Relaxed surfaces of Y2O2Te (I4/mmm)

Miller indices refer to the conventional cell with roughly a = 3.9 Å, c = 12.3 Å. A slab's termination, or an adsorbate's site, needn't be the most stable one. Unless it was free, the lattice is the bulk crystal's, which may come from another functional.

A (001) slab (8 O, 4 Te and 8 Y atoms), relaxed in r2SCAN+rVV10:
20
Lattice="5.5314 0 0 0 5.5314 0 0 0 27.6869" pbc="T T F"
Te 0 0 7.824
Y 2.766 0 9.666
Y 0 2.766 9.666
O 1.412 1.412 10.745
O 4.119 1.412 10.745
O 1.412 4.119 10.745
O 4.119 4.119 10.745
Y 0 0 11.766
Y 2.766 2.766 11.88
Te 2.766 0 13.843
Te 0 2.766 13.843
Y 2.766 2.766 15.807
Y 0 0 15.921
O 1.412 1.412 16.942
O 4.119 1.412 16.942
O 1.412 4.119 16.942
O 4.119 4.119 16.942
Y 2.766 0 18.02
Y 0 2.766 18.02
Te 0 0 19.863

A (001) slab with Y2O2 beyond the crystal's formula (4 O, 1 Te and 4 Y atoms, net moment 1.8 μB), relaxed in r2SCAN+rVV10:
9
Lattice="3.9113 0 0 0 3.9113 0 0 0 23.6558" pbc="T T F"
Y 0 0 7.727
O 1.956 0 8.752
O 0 1.956 8.752
Y 1.956 1.956 9.869
Te 0 0 11.828
Y 1.956 1.956 13.787
O 1.956 0 14.903
O 0 1.956 14.903
Y 0 0 15.929

A (001) slab with Te beyond the crystal's formula (4 O, 3 Te and 4 Y atoms), relaxed in r2SCAN+rVV10:
11
Lattice="3.9113 0 0 0 3.9113 0 0 0 27.6869" pbc="T T F"
Te 0 0 7.511
Y 1.956 1.956 9.522
O 1.956 0 10.669
O 0 1.956 10.669
Y 0 0 11.683
Te 1.956 1.956 13.843
Y 0 0 16.004
O 1.956 0 17.017
O 0 1.956 17.017
Y 1.956 1.956 18.164
Te 0 0 20.176

A (001) slab with Te beyond the crystal's formula (4 O, 3 Te and 4 Y atoms), relaxed in r2SCAN+rVV10:
11
Lattice="3.9113 0 0 0 3.9113 0 0 0 27.6869" pbc="T T F"
Te 0 0 7.521
Y 1.956 1.956 9.62
O 1.956 0 10.723
O 0 1.956 10.723
Y 0 0 11.781
Te 1.956 1.956 13.843
Y 0 0 15.906
O 1.956 0 16.964
O 0 1.956 16.964
Y 1.956 1.956 18.067
Te 0 0 20.166
